Relaxed structures: amorphous SiO2/HfO2 with an oxide layer of 50% Ga and 50% La

Each slab has the added oxide between SiO2 below and HfO2 above. Learned potentials melted, quenched and relaxed it. DFT then relaxed only its middle, for up to 12 steps.

A slab (Ga4Hf24La4O108Si24), relaxed in r2SCAN:
164
Lattice="10.5 0 0 0 10.5 0 0 0 30" pbc="T T F"
O 7.376 3.233 5.461
O 6.539 0.26 5.869
Si 7.037 1.801 6.246
O 9.09 5.178 6.361
O 6.461 5.6 6.415
Si 7.638 4.477 6.502
O 8.537 1.467 6.774
O 10.352 9.984 6.83
O 4.227 7.091 6.874
O 6.605 8.215 6.933
O 5.668 2.308 6.986
O 0.634 2.072 7.054
O 10.481 7.232 7.089
Si 6.073 9.755 7.085
Si 5.798 6.813 7.244
O 4.453 9.65 7.222
Si 9.944 0.983 7.36
O 2.06 8.692 7.356
O 3.15 3.108 7.451
O 0.946 4.693 7.463
Si 10.15 5.696 7.486
Si 0.469 8.68 7.606
Si 3.575 8.362 7.692
Si 1.544 3.213 7.792
O 7.687 3.846 8
Si 4.573 2.698 8.111
O 6.627 10.364 8.501
O 5.784 6.479 8.851
O 9.738 0.863 8.961
O 5.279 3.87 9.026
O 9.519 5.755 8.979
O 4.537 1.378 9.067
O 0.088 8.867 9.188
O 3.736 7.984 9.281
O 1.504 2.949 9.379
Si 6.876 3.673 9.384
Si 5.978 0.838 9.633
O 6.954 2.136 9.954
Si 4.766 6.981 10.043
Si 10.411 10.267 9.985
Si 9.168 5.234 10.429
O 1.431 -0.001 10.529
O 7.636 4.574 10.528
O 3.744 5.835 10.549
Si 1.109 3.353 10.899
O 10.146 4.053 10.921
O 5.665 0.085 11.029
O 9.37 6.558 11.276
O 5.556 7.534 11.301
O 9.47 10.283 11.305
O 2.244 4.181 11.636
O 0.988 2.08 11.859
Si 1.779 0.679 11.964
Si 3.487 5.122 11.965
O 3.338 0.636 12.237
Si 4.927 0.263 12.504
O 4.877 4.565 12.54
Si 9.601 6.94 12.814
Si 9.841 10.02 12.872
O 10.048 8.45 13.043
La 6.787 3.3 13.061
O 2.927 6.188 13.126
O 5.604 1.549 13.194
O 0.92 10.486 13.195
O 0.279 6.006 13.415
O 8.132 6.797 13.422
La 5.353 7.253 13.51
O 4.992 9.514 13.518
O 8.764 0.185 13.825
Si 1.671 6.296 14.235
O 6.753 5.133 14.596
O 2.531 2.354 14.914
O 1.71 7.75 14.892
O 8.287 2.709 15.16
Ga 7.942 6.607 15.22
O 1.837 5.211 15.426
Ga 8.577 0.868 15.516
O 5.178 3.234 15.457
O 6.789 7.99 15.51
La 1.849 9.849 15.7
Si 3.859 2.35 15.849
Si 5.726 4.746 15.816
O 4.612 5.862 15.762
O 9.311 5.733 15.986
Ga 1.64 3.559 16.096
O 3.821 8.746 16.274
O 10.189 0.482 16.388
O 4.166 0.863 16.399
O 7.054 0.471 16.531
Hf 5.664 9.376 16.502
Hf 8.794 3.931 16.647
O 0.128 3.08 16.974
O 6.837 4.776 17.025
O 3.18 3.048 17.218
La 3.336 6.761 17.487
O 5.779 7.931 17.996
O 1.24 8.159 17.96
O 1.806 0.377 18.246
Hf 10.306 1.153 18.344
O 1.48 5.33 18.308
O 8.644 7.653 18.349
O 8.398 2.512 18.386
O 5.308 10.329 18.37
Ga 7.005 1.016 18.471
O 8.875 5.151 18.47
O 8.654 10.481 18.518
Hf 3.751 1.238 18.577
O 5.091 5.492 18.641
Hf 10.437 6.689 18.637
Hf 6.965 6.347 18.689
O 5.621 2.299 18.904
O 3.431 8.08 19.625
O 0.164 2.731 19.706
Hf 1.714 9.222 19.732
O 3.253 2.76 19.806
Hf 8.932 3.826 19.933
Hf 4.998 4 19.889
Hf 1.733 4.11 19.884
Hf 5.246 8.953 19.881
Hf 8.662 9.042 19.906
O 0.013 7.941 20.177
O 10.498 10.483 20.213
O 3.495 0.026 20.282
O 6.996 4.837 20.261
O 6.92 7.73 20.253
O 6.94 10.422 20.33
O 3.366 5.194 20.444
O 10.437 5.238 20.386
O 1.7 4.03 21.998
O 5.194 4.031 21.997
O 8.697 4.035 21.992
O 1.695 9.281 21.995
O 5.203 9.282 21.993
O 8.693 9.283 21.995
O 1.696 1.306 22.195
O 5.199 1.306 22.189
O 8.697 1.311 22.18
O 1.699 6.556 22.191
O 5.197 6.558 22.187
O 8.697 6.559 22.188
Hf 3.446 0.194 22.478
Hf 6.949 0.191 22.477
Hf 10.444 0.193 22.479
Hf 3.448 5.441 22.483
Hf 6.946 5.443 22.478
Hf 10.447 5.444 22.478
Hf 1.697 2.779 23.582
Hf 5.199 2.776 23.58
Hf 8.697 2.777 23.574
Hf 1.697 8.027 23.578
Hf 5.199 8.027 23.578
Hf 8.696 8.028 23.579
O 6.946 4.068 23.948
O 10.445 4.071 23.95
O 3.447 9.32 23.947
O 3.449 1.628 24.006
O 6.951 1.626 24.003
O 10.442 1.629 24.005
O 3.446 4.069 23.956
O 3.449 6.88 24.006
O 6.946 6.877 24.005
O 10.447 6.879 24.004
O 6.946 9.319 23.953
O 10.442 9.32 23.951

A slab (Ga4Hf24La4O108Si24), relaxed in r2SCAN:
164
Lattice="10.5 0 0 0 10.5 0 0 0 29" pbc="T T F"
O 6.931 1.698 5.135
O 6.355 4.455 5.364
O 7.755 9.486 5.359
O 8.863 3.273 5.484
O 6.727 7.056 5.634
O 9.401 7.14 5.722
Si 7.271 3.165 5.779
Si 6.895 0.259 5.936
O 5.298 10.439 5.938
O 0.881 2.665 5.972
O 4.234 6.1 6.049
Si 8.002 7.991 6.021
Si 5.842 5.8 6.179
O 1.516 6.285 6.187
O 3.029 1.208 6.556
Si 10.006 3.238 6.621
O 3.01 3.944 6.579
Si 10.464 6.344 6.728
Si 2.876 5.554 6.772
Si 2.219 2.569 6.891
Si 4.367 0.51 7.142
O 10.113 4.796 7.067
O 7.133 3.147 7.391
O 7.339 0.576 7.495
O 8.03 8.326 7.605
O 6.109 5.636 7.767
O 9.803 2.257 7.939
O 5.075 1.674 8.044
O 4.183 9.731 8.104
O 10.271 7.116 8.152
Si 6.678 1.872 8.262
O 2.779 5.827 8.372
O 1.797 2.549 8.47
Si 8.895 7.682 8.81
O 5.79 7.938 9.13
Si 0.359 2.128 9.15
Si 6.4 6.429 9.164
Si 4.416 8.763 9.417
O 7.988 6.549 9.465
O 0.279 0.603 9.622
O 7.23 2.143 9.698
O 9.503 8.777 9.869
Si 2.731 6.099 9.973
O 3.505 7.516 9.984
O 10.432 3.117 10.352
O 5.94 5.543 10.43
Si 0.118 9.783 10.522
O 3.497 4.778 10.596
O 4.213 9.79 10.652
O 1.614 9.212 10.758
O 1.436 6.302 10.958
Si 6.974 2.301 11.256
Si 4.946 4.663 11.329
O 5.516 3.083 11.445
Si 2.893 9.771 11.637
Si 9.703 3.651 11.693
O 9.693 5.274 11.722
O 7.025 0.803 11.788
O 8.155 3.2 11.851
O 6.284 8.624 12.04
O 10.082 10.176 12.007
O 2.669 0.751 12.169
Si 0.404 6.224 12.242
O 10.266 7.667 12.721
Si 6.735 10.006 12.719
O 4.775 5.147 12.834
O 3.168 8.765 12.931
O 0.038 3.113 12.965
Si 9.683 9.153 13.189
La 3.855 2.214 13.355
O 1.07 5.434 13.531
La 5.293 7.312 13.514
O 8.122 9.506 13.485
O 5.641 0.076 13.758
Si 0.714 3.941 14.206
O 2.051 3.115 14.662
Ga 2.972 9.283 14.716
O 10.322 9.488 14.669
O 5.232 2.728 15.115
O 3.063 0.565 15.164
O 9.325 6.835 15.444
O 10.258 3.997 15.475
O 2.023 7.836 15.466
O 4.55 8.631 15.496
O 6.078 6.187 15.558
Ga 0.241 7.892 15.714
O 8.053 1.554 16.013
La 5.742 0.476 16.058
O 7.662 8.937 16.323
Hf 1.956 1.769 16.445
Hf 5.992 3.996 16.441
Hf 9.123 10.358 16.373
Ga 9.116 3.071 16.548
O 0.062 1.408 16.65
Hf 7.749 6.872 16.572
O 7.865 4.558 16.697
La 3.843 6.999 16.914
O 10.375 8.86 17.272
O 2.38 3.324 17.558
O 5.816 2.45 17.735
O 4.975 5.044 17.735
O 2.583 0.536 17.929
O 8.998 6.738 18.337
O 6.034 7.341 18.26
O 6.103 10.403 18.339
O 8.792 0.039 18.397
O 9.389 3.279 18.439
O 2.563 8.088 18.604
Hf 9.609 8.72 19.147
Hf 9.225 5.095 19.413
Hf 5.696 1.541 19.482
Hf 2.333 3.611 19.459
O 0.839 5.153 19.504
Hf 2.391 9.927 19.496
Hf 9.526 1.496 19.578
O 3.417 5.338 19.613
Hf 5.481 5.793 19.574
Hf 5.869 8.906 19.594
O 7.295 5.013 19.82
Ga 2.03 6.613 19.776
O 0.378 10.328 19.757
O 4.311 10.302 20.031
O 7.598 2.047 20.112
O 0.733 2.511 20.142
O 4.095 2.676 20.082
O 7.746 8.446 20.123
O 4.461 7.577 20.195
O 0.579 7.766 20.162
O 9.382 1.149 21.74
O 2.384 1.155 21.743
O 5.886 1.155 21.742
O 2.378 6.403 21.741
O 5.885 6.406 21.738
O 9.387 6.399 21.738
O 2.385 3.68 21.931
O 5.884 3.681 21.929
O 9.384 3.675 21.934
O 2.384 8.93 21.932
O 5.884 8.932 21.93
O 9.385 8.926 21.931
Hf 0.634 2.561 22.223
Hf 4.134 2.564 22.224
Hf 7.633 2.562 22.225
Hf 0.633 7.81 22.224
Hf 4.132 7.815 22.221
Hf 7.633 7.813 22.219
Hf 2.384 5.147 23.322
Hf 5.884 5.148 23.32
Hf 9.384 5.146 23.323
Hf 2.384 10.397 23.324
Hf 5.885 10.398 23.323
Hf 9.384 10.395 23.323
O 0.632 1.187 23.695
O 4.134 1.189 23.694
O 7.634 1.189 23.699
O 0.635 3.996 23.749
O 4.135 3.998 23.749
O 7.631 3.999 23.749
O 0.631 6.437 23.699
O 4.132 6.439 23.691
O 7.633 6.44 23.691
O 7.633 9.247 23.746
O 0.634 9.246 23.751
O 4.135 9.247 23.75

A slab (Ga4Hf24La4O108Si24), relaxed in r2SCAN:
164
Lattice="10.5 0 0 0 10.5 0 0 0 29" pbc="T T F"
O 0.493 5.216 5.078
O 2.573 7.153 5.266
O 10.473 7.84 5.521
O 10.097 2.412 5.681
Si 1.056 6.641 5.703
O 5.292 7.533 5.785
O 3.752 9.564 5.818
O 7.954 8.522 5.931
Si 0.107 3.94 6.07
O 7.368 5.939 6.146
Si 3.743 7.962 6.118
O 5.491 1.182 6.284
Si 6.806 7.455 6.401
O 10.063 10.273 6.408
Si 9.496 8.738 6.473
O 2.925 1.389 6.557
Si 4.159 0.345 6.71
O 8.011 1.134 6.818
Si 9.605 1.288 6.79
O 1.523 3.655 6.774
O 6.892 3.44 6.938
O 9.396 4.462 7.008
Si 6.64 1.864 7.215
Si 7.82 4.749 7.171
O 1.114 6.364 7.295
Si 2.595 2.684 7.447
O 3.295 7.754 7.682
O 3.906 3.559 7.767
O 6.683 7.696 8.013
O 9.544 8.254 8.034
O 5.128 5.672 8.235
O 4.412 10.347 8.246
O 10.08 1.79 8.284
Si 2.109 6.927 8.427
O 7.615 5.301 8.69
O 6.284 1.548 8.781
O 2.072 2.208 8.884
Si 4.027 4.717 8.888
Si 6.416 6.373 8.898
O 0.73 10.165 9.072
O 2.728 5.633 9.231
Si 0.748 1.283 9.311
Si 10.467 8.734 9.303
Si 5.355 0.394 9.438
O 1.26 7.742 9.51
O 6.166 9.647 10.049
O 4.628 4.085 10.22
O 6.268 6.965 10.406
O 4.479 1.089 10.591
O 9.536 8.61 10.609
O 0.499 1.431 10.916
Si 5.668 8.388 10.963
O 4.092 8.3 11.126
Si 4.831 4.019 11.798
Si 3.976 1.307 12.097
Si 10.081 8.35 12.148
Si 0.973 0.618 12.265
O 2.564 0.653 12.344
O 6.321 3.629 12.299
O 0.416 7.007 12.312
O 0.729 9.53 12.275
O 3.812 2.892 12.376
La 2.645 7.074 12.364
O 6.325 8.834 12.449
O 7.566 0.832 12.634
O 4.583 5.413 12.564
O 5.049 0.692 13.14
O 9.238 3.24 13.143
Ga 7.588 2.564 13.163
Si 6.442 10.344 13.201
O 8.98 8.652 13.271
O 7.43 6.074 13.381
O 0.312 1.178 13.638
Hf 6.038 4.939 14.134
Si 10.273 2.657 14.217
Hf 7.396 7.825 14.242
O 1.018 3.65 14.357
O 3.118 7.625 14.578
O 6.682 9.839 14.71
O 6.87 3.137 14.854
O 4.149 4.603 15.032
O 3.416 10.297 15.117
Ga 2.396 4.008 15.439
O 5.927 6.603 15.371
O 9.501 2.16 15.6
Si 3 8.865 15.638
O 8.597 7.95 15.795
La 9.949 10.069 15.887
La 4.83 1.19 16.142
O 2.086 5.637 16.311
Hf 4.089 6.294 16.257
O 1.528 8.949 16.388
O 2.764 2.588 16.484
O 8.415 4.992 16.716
Hf 8.014 3.134 16.853
O 3.985 8.307 16.86
Ga 8.349 6.741 17.125
O 6.162 3.11 17.562
O 8.756 10.42 17.746
O 5.939 0.098 17.905
O 4.478 5.399 17.943
O 0.778 0.524 17.966
O 10.039 7.162 17.984
O 3.337 0.583 18.068
Hf 1.177 6.026 18.085
O 0.835 3.987 18.17
Hf 2 2.231 18.302
O 7.372 7.612 18.421
Hf 2.156 9.36 18.499
O 8.879 2.575 18.616
Ga 7.328 9.525 18.615
O 2.452 7.319 18.677
Hf 5.276 3.844 19.3
O 3.561 2.783 19.37
La 4.866 7.409 19.383
Hf 9.913 0.378 19.508
Hf 4.814 0.491 19.603
Hf 9.898 3.942 19.691
O 8.562 5.421 19.69
Hf 9.206 7.269 19.882
O 3.544 9.397 19.874
O 8.695 9.269 19.979
O 0.754 9.354 19.961
O 0.633 2.126 20.068
O 6.041 2.123 20.121
O 0.589 5.759 20.062
O 6.093 9.393 20.102
O 5.921 5.524 20.162
O 4.814 0.44 21.749
O 10.065 0.437 21.745
O 10.066 3.939 21.741
O 10.063 7.438 21.742
O 4.815 3.944 21.751
O 4.814 7.44 21.752
O 2.094 0.437 21.949
O 7.344 0.436 21.935
O 2.096 3.936 21.945
O 7.345 3.937 21.936
O 2.095 7.438 21.947
O 7.341 7.434 21.943
Hf 0.982 2.186 22.23
Hf 6.229 2.186 22.227
Hf 0.982 5.687 22.227
Hf 6.227 5.684 22.234
Hf 0.981 9.186 22.23
Hf 6.229 9.187 22.229
Hf 3.569 0.437 23.337
Hf 8.815 0.434 23.327
Hf 3.567 3.936 23.338
Hf 8.818 3.934 23.326
Hf 3.567 7.437 23.339
Hf 8.818 7.433 23.328
O 4.865 2.19 23.703
O 10.113 2.189 23.701
O 4.864 5.687 23.713
O 10.113 5.684 23.698
O 4.866 9.189 23.707
O 10.114 9.183 23.701
O 2.422 2.187 23.762
O 7.671 2.184 23.75
O 2.421 5.687 23.758
O 7.672 5.682 23.756
O 2.423 9.187 23.761
O 7.673 9.188 23.751

A slab (Ga4Hf24La4O108Si24), relaxed in r2SCAN:
164
Lattice="10.5 0 0 0 10.5 0 0 0 29" pbc="T T F"
O 1.396 0.926 5.196
O 4.021 1.155 5.238
O 2.792 8.955 5.243
O 6.609 2.054 5.392
O 0.823 3.657 5.502
O 9.337 1.757 5.644
Si 2.76 0.124 5.657
O 4.261 6.503 5.693
O 4.731 3.863 5.766
Si 0.438 2.083 5.886
Si 5.057 2.26 5.924
O 1.676 6.366 6.091
Si 2.963 7.455 6.074
O 9.622 5.495 6.303
Si 7.914 2.068 6.397
Si 0.707 5.04 6.44
Si 5.08 5.308 6.492
O 6.716 5.609 6.504
O 8.079 3.522 7.101
Si 8.201 5.135 7.073
O 2.84 0.066 7.276
O 0.707 1.94 7.468
O 5.08 1.998 7.537
O 7.493 1.018 7.587
O 3.342 8.028 7.551
O 5.368 9.921 7.851
O 1.086 4.467 7.952
O 4.499 5.243 8.021
Si 3.788 9.513 8.044
Si 6.01 0.874 8.266
O 8.447 5.785 8.53
Si 0.792 3.009 8.671
Si 4.752 6.076 9.409
O 2.051 2.266 9.481
O 3.353 10.098 9.528
O 10.082 2.996 9.658
O 5.178 7.656 9.69
O 6.022 1.071 9.857
O 6.064 5.277 9.928
Si 7.676 5.371 9.952
Si 2.603 0.921 10.216
O 3.323 5.978 10.177
O 8.108 3.986 10.629
O 1.516 8.032 10.621
O 7.108 8.841 10.742
O 9.698 9.246 10.865
O 1.391 0.214 11.048
Si 9.543 3.419 11.114
O 8.105 6.405 11.104
O 3.741 1.495 11.223
Si 2.693 7.066 11.21
Si 5.504 8.392 11.181
Si 5.28 0.989 11.31
Si 0.742 9.271 11.339
Si 8.326 9.207 11.713
O 0.105 4.482 11.773
O 3.855 7.99 11.826
O 5.207 9.928 11.819
O 9.303 2.231 12.111
O 6.035 1.907 12.377
O 2.023 6.216 12.398
O 6.048 7.42 12.481
Si 7.493 6.655 12.579
Ga 7.764 1.616 12.816
O 8.093 10.343 12.769
O 8.556 7.926 12.914
Si 0.993 5.123 12.954
O 0.731 9.021 12.981
O 7.443 5.565 13.7
O 1.831 4.082 13.863
O 0.012 5.971 13.981
Ga 10.1 7.77 13.966
La 4.511 8.794 14.261
O 7.936 2.044 14.572
Ga 0.921 10.2 14.62
O 0.119 1.32 14.765
O 2.724 10.276 14.798
O 5.68 0.049 15.125
O 4.264 4.257 15.106
Si 2.687 4.464 15.261
Si 9.321 1.994 15.407
O 10.345 8.869 15.378
La 4.021 1.752 15.475
O 2.05 5.865 15.736
La 6.588 5.54 15.824
O 8.973 6.489 16.037
O 5.422 7.607 15.987
O 9.541 3.516 16.061
Hf 0.111 5.461 16.223
Ga 6.944 0.737 16.268
O 2.137 3.278 16.291
O 8.742 1.157 16.729
O 6.025 2.303 16.667
La 9.085 8.375 17.51
O 0.55 6.908 17.739
O 6.85 9.874 17.711
O 3.729 1.706 17.916
O 7.114 7.028 17.897
O 0.293 4.435 18.027
O 7.234 4.386 17.957
O 3.688 6.928 18.007
O 3.706 9.453 17.973
O 0.638 9.596 18.009
Hf 5.389 8.113 18.054
Hf 9.015 3.124 18.163
O 3.891 4.173 18.249
Hf 2.074 2.983 18.398
Hf 2.092 8.159 18.409
O 0.109 1.951 18.538
Hf 5.553 2.927 18.527
O 7.619 1.999 19.013
Hf 3.768 0.293 19.516
Hf 7.295 5.753 19.542
Hf 7.124 0.191 19.621
Hf 0.431 0.267 19.582
Hf 3.801 5.642 19.615
Hf 0.247 5.726 19.623
O 9.071 6.819 19.62
O 5.503 6.787 19.734
O 2.135 1.471 19.817
O 5.406 1.437 19.851
O 1.997 6.8 19.913
O 9.019 9.886 19.884
O 2.002 4.242 20.02
O 9.071 4.224 19.966
O 5.514 9.41 19.979
O 5.643 4.289 20.094
O 2.085 9.443 20.077
O 0.288 0.149 21.71
O 3.798 0.149 21.712
O 7.287 0.15 21.712
O 0.292 5.4 21.709
O 3.796 5.398 21.711
O 7.29 5.4 21.711
O 0.292 2.869 21.899
O 3.794 2.868 21.901
O 7.296 2.87 21.903
O 0.288 8.12 21.913
O 3.791 8.12 21.91
O 7.286 8.119 21.911
Hf 2.044 3.983 22.188
Hf 5.544 3.986 22.188
Hf 9.043 3.984 22.189
Hf 2.039 9.231 22.194
Hf 5.539 9.236 22.199
Hf 9.036 9.232 22.196
Hf 0.29 1.397 23.293
Hf 3.792 1.397 23.294
Hf 7.292 1.398 23.296
Hf 0.288 6.643 23.299
Hf 3.79 6.644 23.299
Hf 7.286 6.644 23.3
O 2.04 0.097 23.666
O 5.54 0.101 23.675
O 9.037 0.098 23.669
O 2.041 2.539 23.712
O 5.543 2.544 23.714
O 9.044 2.542 23.718
O 2.039 5.344 23.665
O 5.541 5.346 23.669
O 9.04 5.346 23.667
O 2.04 7.787 23.722
O 5.537 7.791 23.728
O 9.036 7.788 23.723

A slab (Ga4Hf24La4O108Si24), relaxed in r2SCAN:
164
Lattice="10.5 0 0 0 10.5 0 0 0 29" pbc="T T F"
O 1.267 0.123 5.29
O 0.49 7.967 5.395
O 6.557 0.323 5.485
O 2.345 2.781 5.462
O 9.202 10.196 5.531
O 3.813 0.568 5.602
O 9.549 5.747 5.783
Si 2.338 1.19 5.92
O 1.743 5.409 5.947
O 5.148 8.707 5.891
Si 0.176 9.542 5.862
O 7.135 4.186 6.108
Si 5.132 10.328 6.147
O 4.388 4.452 6.175
Si 0.481 6.482 6.18
O 7.004 6.656 6.204
Si 2.765 4.144 6.317
Si 7.849 10.387 6.415
Si 8.097 5.47 6.484
Si 6.256 7.944 6.822
Si 5.749 4.013 6.999
O 7.51 8.94 7.086
O 1.971 1.234 7.503
O 0.181 9.492 7.476
O 5.652 2.505 7.553
O 7.8 0.941 7.677
O 5.297 0.058 7.773
O 0.517 6.892 7.754
O 2.685 3.723 7.888
O 8.501 5.274 8.059
O 5.387 7.601 8.153
Si 6.307 1.23 8.324
O 5.978 4.854 8.389
Si 0.326 8.301 8.545
Si 2.272 2.344 8.633
Si 7.391 4.906 9.225
O 9.455 8.374 9.372
O 3.413 1.684 9.544
O 1.126 3.005 9.638
O 1.617 8.267 9.571
Si 5.101 8.249 9.651
O 6.007 1.197 9.895
O 4.231 9.643 9.903
O 7.717 3.537 10.14
O 1.884 5.653 10.068
Si 4.468 0.688 10.241
O 7.362 6.078 10.27
O 4.028 7.18 10.275
Ga 8.106 7.723 10.349
O 6.497 8.589 10.381
Si 2.408 7.156 10.477
Si 1.257 4.291 10.645
O 10.329 4.7 11.341
O 4.331 1.03 11.812
Si 7.693 3.274 11.764
O 2.212 3.732 11.817
O 9.211 7.182 11.825
O 2.141 7.405 12.07
O 6.13 3.056 12.237
Si 9.388 5.633 12.266
O 7.996 4.756 12.49
O 8.638 2.248 12.579
Si 5.023 2.053 12.819
O 7.247 8.583 13.105
O 4.351 9.164 13.258
Si 2.588 3.805 13.366
Ga 3.316 7.178 13.434
Si 5.754 8.348 13.534
O 3.856 2.839 13.594
O 5.206 6.81 13.61
O 9.807 5.853 13.828
O 2.922 5.327 13.865
O 5.713 1.087 13.955
La 9.369 8.329 14.018
O 1.348 3.345 14.325
La 10.025 1.835 14.485
La 7.048 5.184 14.784
Ga 4.527 10.355 14.804
O 0.561 9.863 14.864
O 2.41 7.768 15.032
O 5.748 8.91 15.173
La 1.096 5.559 15.433
O 5.894 3.555 15.482
O 8.382 0.517 15.684
Hf 6.72 1.809 15.685
O 8.636 3.413 15.658
Si 1.788 9.166 15.675
O 2.961 10.351 15.725
O 7.793 7.461 15.786
O 10.325 7.359 15.966
Si 6.481 8.181 16.407
O 5.202 0.743 16.45
O 5.604 6.975 17.018
O 1.696 8.938 17.312
O 10.222 5.199 17.427
O 10.025 1.909 17.471
O 7.714 5.388 17.516
Hf 9.143 7.021 17.503
O 6.99 9.266 17.494
O 7.413 2.012 17.64
O 2.27 2.172 17.576
O 2.345 5.424 17.564
Hf 8.765 0.261 17.806
Hf 3.654 0.525 17.849
Hf 8.843 3.646 17.759
O 9.594 8.989 17.821
O 4.257 8.99 17.962
Ga 3.37 3.748 18.114
Hf 3.737 7.022 18.14
O 4.618 2.422 18.325
O 4.641 5.075 18.437
Hf 0.904 1.954 19.091
Hf 6.423 5.679 19.102
Hf 0.77 8.998 19.106
Hf 0.94 5.392 19.151
O 10.341 7.093 19.203
Hf 6.241 1.9 19.268
Hf 5.953 9.01 19.252
O 10.253 0.277 19.353
O 10.227 3.677 19.364
O 2.278 0.236 19.482
O 5.01 0.289 19.459
O 7.357 3.772 19.541
O 7.577 7.344 19.463
O 7.556 0.242 19.566
O 5.038 7.226 19.648
O 2.309 7.251 19.578
O 2.297 3.766 19.659
O 1.169 2.01 21.265
O 6.415 2.016 21.27
O 1.16 5.514 21.268
O 6.412 5.51 21.255
O 1.162 9.004 21.27
O 6.415 9.005 21.263
O 3.693 2.008 21.464
O 8.941 2.012 21.458
O 3.686 5.51 21.457
O 8.939 5.512 21.467
O 3.69 9.008 21.458
O 8.941 9.013 21.471
Hf 2.578 0.258 21.75
Hf 2.576 3.759 21.748
Hf 7.825 3.762 21.748
Hf 7.827 7.261 21.749
Hf 7.829 0.262 21.754
Hf 2.572 7.259 21.752
Hf 10.412 2.012 22.847
Hf 5.163 5.509 22.84
Hf 5.161 9.006 22.846
Hf 5.161 2.009 22.853
Hf 10.411 5.511 22.856
Hf 10.413 9.01 22.857
O 1.206 0.261 23.22
O 6.454 0.259 23.221
O 1.205 3.763 23.22
O 6.455 3.766 23.221
O 1.204 7.261 23.23
O 6.454 7.256 23.216
O 4.015 0.257 23.277
O 9.266 0.268 23.282
O 4.014 3.76 23.274
O 9.264 3.76 23.277
O 4.014 7.259 23.273
O 9.263 7.262 23.282

A slab (Ga4Hf24La4O108Si24), relaxed in r2SCAN:
164
Lattice="10.5 0 0 0 10.5 0 0 0 29" pbc="T T F"
O 7.506 3.908 5.371
O 10.264 2.8 5.648
O 5.923 6.235 5.561
Si 6.281 4.722 6.132
Si 8.931 3.667 6.157
O 4.933 3.802 6.204
O 3.517 6.931 6.189
O 5.306 8.948 6.202
O 1.143 0.468 6.278
O 2.437 2.69 6.285
Si 5.055 7.336 6.426
O 4.754 1.205 6.496
O 9.44 5.187 6.467
Si 0.943 2.064 6.564
O 1.452 8.335 6.684
Si 3.985 2.627 6.833
O 1.377 5.684 7.009
Si 2.263 7.018 7.193
Si 4.836 10.209 7.161
Si 1.723 9.815 7.263
O 8.547 2.899 7.54
O 6.855 5.044 7.621
O 3.308 9.922 7.588
Si 10.419 5.594 7.688
O 5.298 7.05 8.013
O 0.447 2.175 8.133
O 3.798 2.827 8.437
O 10.167 6.987 8.464
O 5.816 10.239 8.467
Si 6.586 6.3 8.605
Si 9.658 3 8.718
O 7.691 7.498 8.671
O 1.031 9.946 8.685
O 2.628 7.058 8.773
O 10.247 4.505 8.87
Si 9.047 7.401 9.55
O 8.013 0.55 9.681
Si 6.399 0.408 9.803
O 5.697 1.865 10.037
Si 4.286 2.727 9.997
O 9.545 8.851 9.965
O 6.245 5.875 10.124
Si 0.476 9.536 10.089
O 9.368 2.607 10.223
O 4.273 4.282 10.346
Si 2.429 7.178 10.379
Si 9.034 1.152 10.784
O 1.681 8.678 10.799
O 8.896 6.522 10.896
O 10.459 0.323 11.018
O 1.413 6.123 11.012
O 3.921 6.909 10.985
Si 4.926 5.588 11.053
O 6.244 9.883 11.068
O 3.41 1.981 11.178
O 8.226 1.458 12.131
O 5.236 5.176 12.548
Si 8.935 6.885 12.498
O 4.206 10.341 12.549
Si 5.702 9.778 12.575
Si 3.486 1.316 12.673
O 9.253 8.447 12.695
Ga 1.253 6.093 12.815
O 7.515 6.483 13.194
O 2.036 0.975 13.315
O 9.991 5.98 13.339
O 5.662 8.323 13.271
La 0.554 9.581 13.383
O 2.143 4.747 13.626
O 1.937 7.704 13.562
O 6.675 0.079 13.651
Si 7.944 1.173 13.676
O 4.299 2.058 13.891
Si 6.67 7.398 14.219
O 9.392 0.775 14.275
La 5.745 4.234 14.487
O 7.194 2.251 14.599
O 5.575 6.542 15.027
La 3.554 7.602 15.097
Si 1.965 4.727 15.221
O 7.619 8.157 15.259
La 2.546 1.442 15.638
O 0.988 5.965 15.715
Hf 5.91 0.885 15.752
O 1.195 3.44 15.829
O 3.544 4.795 15.755
O 4.392 9.973 15.762
O 8.065 4.871 15.867
Ga 9.632 5.847 15.926
O 0.731 10.095 15.86
Ga 9.585 0.644 16.136
O 7.767 0.126 16.255
O 5.11 2.579 16.482
O 9.495 7.386 17.071
Hf 7.88 8.707 17.175
O 10.129 1.96 17.332
O 2.716 8.029 17.421
O 5.939 8.048 17.54
O 5.812 0.284 17.738
O 2.612 2.657 17.715
Ga 7.788 4.292 17.69
O 6.027 5.068 17.719
O 2.62 0.066 17.768
Hf 4.221 4.051 17.828
O 9.65 4.896 17.792
Hf 0.994 9.276 17.832
O 2.462 5.139 17.936
O 9.534 9.957 17.886
Hf 0.858 3.781 18.014
Hf 4.372 9.317 18.025
O 7.719 2.62 18.562
O 7.893 7.761 19.08
Hf 9.585 1.157 19.163
Hf 9.557 6.516 19.155
Hf 6.072 6.629 19.152
Hf 2.563 6.652 19.215
O 0.771 7.755 19.158
Hf 2.652 1.418 19.3
Hf 6.199 1.476 19.273
O 4.497 2.607 19.298
O 4.302 7.815 19.436
O 0.78 2.506 19.536
O 4.327 5.311 19.621
O 7.816 5.301 19.615
O 0.862 10.491 19.592
O 4.29 0.042 19.725
O 7.818 0.258 19.747
O 0.777 5.269 19.705
O 2.574 1.217 21.337
O 6.075 1.221 21.337
O 9.575 1.216 21.338
O 2.573 6.464 21.321
O 6.071 6.468 21.32
O 9.577 6.465 21.324
O 2.574 3.935 21.521
O 6.076 3.939 21.524
O 9.578 3.935 21.52
O 2.573 9.19 21.528
O 6.075 9.193 21.532
O 9.573 9.189 21.528
Hf 0.826 5.051 21.803
Hf 4.324 5.051 21.802
Hf 7.828 5.051 21.8
Hf 0.824 10.303 21.82
Hf 4.324 10.303 21.819
Hf 7.825 10.305 21.821
Hf 2.575 2.466 22.919
Hf 6.076 2.469 22.919
Hf 9.577 2.469 22.918
Hf 2.573 7.71 22.91
Hf 6.074 7.711 22.91
Hf 9.574 7.713 22.911
O 0.828 1.17 23.296
O 4.326 1.169 23.294
O 7.826 1.171 23.296
O 0.825 3.613 23.337
O 4.324 3.612 23.335
O 7.828 3.614 23.334
O 0.827 6.415 23.28
O 4.323 6.414 23.278
O 7.823 6.416 23.274
O 0.822 8.857 23.341
O 4.322 8.855 23.339
O 7.825 8.857 23.343
